Relaxed structures: P-3m1 Pr2O2Se(0001) on F-43m GaAs(111)B

4 cells of Pr2O2Se(0001) on 4 of GaAs(111)B, with [1-210] along [10-1]; the film is strained by −0.8% and −0.8% in the plane and +0.9% along its normal. The learned potential PET-MAD placed the film on the substrate, for up to three pairs of terminations. DFT then relaxed up to 6 Å on each side of the interface, with the rest of the substrate held and the rest of the film rigid, and the same atoms of each slab alone.

The interface (28 As, 28 Ga, 24 O, 24 Pr and 12 Se atoms), relaxed in r2SCAN+rVV10:
116
Lattice="7.9899 0 0 -3.9949 6.9194 0 0 0 56" pbc="T T F"
Ga 2.153 5.671 6.747
As -0.003 0.291 6.835
Ga 3.992 2.481 6.751
As -1.746 3.308 6.833
As 1.741 3.31 6.832
Ga -2.154 5.673 6.751
As 0 6.915 6.895
Ga 0.002 0.004 9.316
Ga -1.991 3.454 9.316
Ga 1.993 3.455 9.313
Ga 0.003 6.918 9.391
As 1.993 1.155 10.18
As 6.001 1.155 10.181
As 0.002 4.604 10.18
As 3.996 4.611 10.17
Ga 1.998 1.153 12.617
Ga 5.992 1.153 12.617
Ga 0 4.613 12.617
Ga 3.995 4.613 12.617
As 0 2.307 13.433
As 3.995 2.307 13.433
As -1.998 5.766 13.433
As 1.998 5.766 13.433
Ga 0 2.307 15.879
Ga 3.995 2.307 15.879
Ga -1.998 5.766 15.879
Ga 1.998 5.766 15.879
As 0 0 16.695
As 3.995 0 16.695
As -1.997 3.46 16.695
As 1.997 3.46 16.695
Ga 0 0 19.141
Ga 3.995 0 19.141
Ga -1.997 3.46 19.141
Ga 1.997 3.46 19.141
As 1.998 1.153 19.956
As 5.992 1.153 19.956
As 0 4.613 19.956
As 3.995 4.613 19.956
Ga 1.998 1.153 22.403
Ga 5.992 1.153 22.403
Ga 0 4.613 22.403
Ga 3.995 4.613 22.403
As 3.995 2.298 23.17
As -1.99 5.771 23.17
As 1.988 5.772 23.163
As -0.002 2.308 23.371
Ga 3.986 2.18 25.585
Ga -1.891 5.839 25.585
Ga 1.883 5.833 25.578
Ga -0.024 2.322 25.941
As 2.089 3.521 26.504
As 5.863 3.536 26.523
As 3.989 6.812 26.502
As 3.995 0.001 26.68
Ga 3.961 4.636 27.68
O 3.978 4.627 29.509
O 1.951 1.184 29.558
O 6.017 1.187 29.553
O -0.013 4.582 29.553
Pr 3.983 0.011 29.963
Pr -0.012 0.102 30.117
Pr -1.936 3.428 30.113
Pr 1.906 3.425 30.117
Se 3.986 2.31 32.127
Se -2.001 5.779 32.126
Se 1.982 5.779 32.127
Se -0.012 2.318 32.167
Pr 1.997 1.158 34.191
Pr 5.978 1.158 34.192
Pr -0.007 4.63 34.192
Pr 3.988 4.622 34.176
O 3.987 0.009 34.813
O 7.982 0.009 34.813
O 1.989 3.469 34.813
O 5.984 3.469 34.813
O 1.989 1.163 36.597
O 5.984 1.163 36.597
O -0.008 4.622 36.597
O 3.987 4.622 36.597
Pr 3.987 0.009 37.222
Pr 7.982 0.009 37.222
Pr 1.989 3.469 37.222
Pr 5.984 3.469 37.222
Se -0.008 2.316 39.277
Se 3.987 2.316 39.277
Se -2.006 5.776 39.277
Se 1.989 5.776 39.277
Pr 1.989 1.163 41.331
Pr 5.984 1.163 41.331
Pr -0.008 4.622 41.331
Pr 3.987 4.622 41.331
O 3.987 0.009 41.956
O 7.982 0.009 41.956
O 1.989 3.469 41.956
O 5.984 3.469 41.956
O 1.989 1.163 43.74
O 5.984 1.163 43.74
O -0.008 4.622 43.74
O 3.987 4.622 43.74
Pr 3.987 0.009 44.365
Pr 7.982 0.009 44.365
Pr 1.989 3.469 44.365
Pr 5.984 3.469 44.365
Se -0.012 2.317 46.469
Se 3.983 2.317 46.469
Se -2.009 5.777 46.469
Se 1.986 5.777 46.469
Pr 1.989 1.159 48.58
Pr 5.984 1.159 48.58
Pr -0.008 4.619 48.58
Pr 3.987 4.619 48.58
O 3.987 0.007 49.16
O 7.982 0.007 49.16
O 1.99 3.467 49.16
O 5.985 3.467 49.16

The strained slab of P-3m1 Pr2O2Se(0001) alone (24 O, 24 Pr and 12 Se atoms), relaxed in r2SCAN+rVV10:
60
Lattice="7.9899 0 0 -3.9949 6.9194 0 0 0 33.6" pbc="T T F"
O 2.006 1.158 7.012
O 6.001 1.158 7.012
O 0.008 4.618 7.012
O 4.003 4.618 7.012
Pr 0.007 0.005 7.606
Pr 4.002 0.005 7.606
Pr -1.99 3.465 7.606
Pr 2.005 3.465 7.606
Se 0.009 2.311 9.662
Se 4.004 2.311 9.662
Se -1.988 5.771 9.662
Se 2.006 5.771 9.662
Pr 2.008 1.157 11.715
Pr 6.003 1.157 11.715
Pr 0.011 4.617 11.715
Pr 4.006 4.617 11.715
O 0.009 0.004 12.34
O 4.004 0.004 12.34
O -1.988 3.464 12.34
O 2.007 3.464 12.34
O 2.007 1.157 14.124
O 6.002 1.157 14.124
O 0.009 4.617 14.124
O 4.004 4.617 14.124
Pr 0.009 0.004 14.749
Pr 4.004 0.004 14.749
Pr -1.988 3.464 14.749
Pr 2.007 3.464 14.749
Se 0.009 2.311 16.804
Se 4.004 2.311 16.804
Se -1.988 5.77 16.804
Se 2.007 5.77 16.804
Pr 2.007 1.157 18.858
Pr 6.002 1.157 18.858
Pr 0.009 4.617 18.858
Pr 4.004 4.617 18.858
O 0.009 0.004 19.483
O 4.004 0.004 19.483
O -1.988 3.464 19.483
O 2.007 3.464 19.483
O 2.007 1.157 21.267
O 6.002 1.157 21.267
O 0.009 4.617 21.267
O 4.004 4.617 21.267
Pr 0.009 0.004 21.892
Pr 4.004 0.004 21.892
Pr -1.988 3.464 21.892
Pr 2.007 3.464 21.892
Se 0.006 2.312 23.997
Se 4.001 2.312 23.997
Se -1.992 5.772 23.997
Se 2.003 5.772 23.997
Pr 2.007 1.154 26.107
Pr 6.002 1.154 26.107
Pr 0.009 4.614 26.107
Pr 4.004 4.614 26.107
O 0.01 0.002 26.687
O 4.005 0.002 26.687
O -1.988 3.462 26.687
O 2.007 3.462 26.687

The interface (28 As, 28 Ga, 24 O, 24 Pr and 12 Se atoms), relaxed in r2SCAN+rVV10:
116
Lattice="7.9899 0 0 -3.9949 6.9194 0 0 0 57.6" pbc="T T F"
As -2.003 5.761 6.563
Ga -2.003 3.704 8.122
Ga -3.782 6.794 8.13
Ga -0.223 6.79 8.132
As 5.984 1.148 8.65
Ga 1.994 3.463 9.005
As 1.994 1.129 9.27
As -0.03 4.619 9.27
As 4.017 4.624 9.273
Ga 5.992 1.155 11.367
Ga 1.997 1.166 11.691
Ga 0.011 4.606 11.691
Ga 3.985 4.607 11.695
As 0 2.307 12.426
As 3.995 2.307 12.426
As -1.998 5.766 12.426
As 1.998 5.766 12.426
Ga 0 2.307 14.872
Ga 3.995 2.307 14.872
Ga -1.998 5.766 14.872
Ga 1.998 5.766 14.872
As 0 0 15.688
As 3.995 0 15.688
As -1.997 3.46 15.688
As 1.997 3.46 15.688
Ga 0 0 18.134
Ga 3.995 0 18.134
Ga -1.997 3.46 18.134
Ga 1.997 3.46 18.134
As 1.998 1.153 18.949
As 5.992 1.153 18.949
As 0 4.613 18.949
As 3.995 4.613 18.949
Ga 1.998 1.153 21.396
Ga 5.992 1.153 21.396
Ga 0 4.613 21.396
Ga 3.995 4.613 21.396
As 0 2.307 22.211
As 3.995 2.307 22.211
As -1.998 5.766 22.211
As 1.998 5.766 22.211
Ga -0.008 2.288 24.656
Ga 3.985 2.312 24.671
Ga -2.019 5.778 24.657
Ga 2.009 5.781 24.656
As 7.985 0.002 25.454
As -1.978 3.476 25.475
As 1.959 3.48 25.474
As -0.006 6.894 25.474
Ga 2.443 3.201 27.846
Ga 3.99 0.509 27.854
Ga 5.547 3.207 27.854
Ga 3.995 6.917 27.881
As 1.932 1.125 28.944
As 6.052 1.117 28.942
As 3.985 4.68 28.944
O -0.016 2.327 31.399
O -2.002 5.762 31.39
O 1.964 5.759 31.398
O 3.979 2.308 31.457
Pr 3.976 0.013 31.923
Pr 7.969 0.004 31.925
Pr 1.989 3.457 31.926
Pr 5.966 3.458 31.922
Se 1.981 1.146 34.012
Se 5.988 1.148 34.011
Se -0.011 4.612 34.012
Se 3.986 4.619 34.012
Pr -0.005 2.302 36.06
Pr 3.99 2.302 36.059
Pr -2.002 5.761 36.06
Pr 1.992 5.761 36.06
O 1.992 3.455 36.689
O 5.987 3.455 36.689
O -0.006 6.915 36.689
O 3.989 6.915 36.689
O -0.006 2.302 38.473
O 3.989 2.302 38.473
O -2.003 5.762 38.473
O 1.992 5.762 38.473
Pr 1.992 3.455 39.098
Pr 5.987 3.455 39.098
Pr -0.006 6.915 39.098
Pr 3.989 6.915 39.098
Se 1.992 1.149 41.153
Se 5.987 1.149 41.153
Se -0.006 4.609 41.153
Se 3.989 4.609 41.153
Pr -0.006 2.302 43.207
Pr 3.989 2.302 43.207
Pr -2.003 5.762 43.207
Pr 1.992 5.762 43.207
O 1.992 3.455 43.832
O 5.987 3.455 43.832
O -0.006 6.915 43.832
O 3.989 6.915 43.832
O -0.006 2.302 45.616
O 3.989 2.302 45.616
O -2.003 5.762 45.616
O 1.992 5.762 45.616
Pr 1.992 3.455 46.241
Pr 5.987 3.455 46.241
Pr -0.006 6.915 46.241
Pr 3.989 6.915 46.241
Se 1.991 1.153 48.346
Se 5.986 1.153 48.346
Se -0.006 4.612 48.346
Se 3.989 4.612 48.346
Pr -0.009 2.3 50.456
Pr 3.986 2.3 50.456
Pr -2.006 5.76 50.456
Pr 1.989 5.76 50.456
O 1.99 3.454 51.036
O 5.985 3.454 51.036
O -0.007 6.913 51.036
O 3.988 6.913 51.036
